Relaxed structures from a DFT study of gaseous B(SH)3; name: tris(sulfanyl)borane

They can include metastable forms and fragments. An ion may have rearranged or come apart. Learned potentials proposed many of the starting structures.

The neutral form of B(SH)3 (1 B, 3 H and 3 S atoms, singlet), relaxed in ωB97X-D3(BJ):
7
pbc="F F F"
B 0 0 0
S 0.908 1.459 0.533
H 2.054 0.848 0.86
S 0.787 -1.618 0.052
H -0.243 -2.333 -0.421
S -1.694 0.158 -0.585
H -1.812 1.485 -0.438

The cation of B(SH)3 (1 B, 3 H and 3 S atoms, charge +1, doublet), relaxed in ωB97X-D3(BJ):
7
pbc="F F F"
B 0.06 0.152 -0.198
S 1.045 0.529 1.318
H 1.955 -0.443 1.102
S -1.42 -0.568 0.606
H -1.693 0.483 1.401
S 0.593 0.168 -1.847
H -0.54 -0.32 -2.381

The anion of B(SH)3 (1 B, 3 H and 3 S atoms, charge -1, doublet), relaxed in ωB97X-D3(BJ):
7
pbc="F F F"
B 0.167 0.092 -0.397
S 1.189 1.518 0.268
H 2.336 0.854 0.469
S 0.365 -1.472 0.631
H -0.337 -2.29 -0.163
S -1.524 0.565 -0.989
H -2.196 0.733 0.18
